Relaxed structures: R3m MoS2(0001) on Immm CsO(010)

7 cells of MoS2(0001) on 2 of CsO(010), with [5-4-10] along [100]; the film is strained by +2.8% and +1.8% in the plane and −0.9% along its normal. The learned potential PET-MAD placed the film on the substrate, for up to three pairs of terminations. DFT then relaxed up to 6 Å on each side of the interface, with the rest of the substrate held and the rest of the film rigid, and the same atoms of each slab alone.

The strained slab of R3m MoS2(0001) alone (28 Mo and 56 S atoms), relaxed in r2SCAN+rVV10:
84
Lattice="-8.5614 0 0 -4.2807 -7.4847 0 0 0 34.56" pbc="T T F"
S -5.475 -6.525 6.57
S -10.978 -5.456 6.569
S -7.921 -4.387 6.57
S -4.863 -3.318 6.57
S -1.805 -2.248 6.57
S -7.309 -1.179 6.57
S -4.252 -0.11 6.57
Mo -10.37 -7.237 8.101
Mo -7.312 -6.168 8.101
Mo -4.254 -5.099 8.101
Mo -9.758 -4.03 8.101
Mo -6.7 -2.96 8.101
Mo -3.643 -1.891 8.101
Mo -0.585 -0.822 8.101
S -5.475 -6.525 9.631
S -10.978 -5.456 9.631
S -7.921 -4.387 9.631
S -4.863 -3.318 9.631
S -1.805 -2.248 9.631
S -7.309 -1.179 9.631
S -4.251 -0.11 9.631
S -12.197 -6.884 12.674
S -9.139 -5.815 12.674
S -6.081 -4.745 12.674
S -3.023 -3.676 12.674
S -8.527 -2.607 12.674
S -5.47 -1.538 12.674
S -2.412 -0.469 12.674
Mo -5.472 -6.525 14.21
Mo -10.976 -5.456 14.21
Mo -7.918 -4.386 14.21
Mo -4.86 -3.317 14.21
Mo -1.803 -2.248 14.21
Mo -7.306 -1.179 14.21
Mo -4.249 -0.109 14.21
S -12.196 -6.884 15.745
S -9.138 -5.814 15.745
S -6.08 -4.745 15.745
S -3.023 -3.676 15.745
S -8.526 -2.607 15.745
S -5.469 -1.538 15.745
S -2.411 -0.468 15.745
S -10.362 -7.24 18.821
S -7.304 -6.171 18.821
S -4.247 -5.102 18.821
S -9.75 -4.033 18.821
S -6.693 -2.963 18.821
S -3.635 -1.894 18.821
S -0.577 -0.825 18.821
Mo -12.199 -6.881 20.357
Mo -9.141 -5.812 20.357
Mo -6.083 -4.743 20.357
Mo -3.026 -3.673 20.357
Mo -8.53 -2.604 20.357
Mo -5.472 -1.535 20.357
Mo -2.414 -0.466 20.357
S -10.361 -7.24 21.892
S -7.303 -6.171 21.892
S -4.246 -5.102 21.892
S -9.749 -4.032 21.892
S -6.692 -2.963 21.892
S -3.634 -1.894 21.892
S -0.577 -0.825 21.892
S -5.466 -6.526 24.919
S -10.969 -5.457 24.919
S -7.912 -4.387 24.919
S -4.854 -3.318 24.919
S -1.796 -2.249 24.919
S -7.3 -1.18 24.919
S -4.242 -0.111 24.919
Mo -10.36 -7.238 26.454
Mo -7.303 -6.169 26.454
Mo -4.245 -5.1 26.454
Mo -9.749 -4.031 26.454
Mo -6.691 -2.961 26.454
Mo -3.633 -1.892 26.454
Mo -0.576 -0.823 26.454
S -5.465 -6.527 27.988
S -10.969 -5.458 27.988
S -7.911 -4.388 27.988
S -4.853 -3.319 27.988
S -1.796 -2.25 27.988
S -7.3 -1.181 27.988
S -4.242 -0.111 27.988
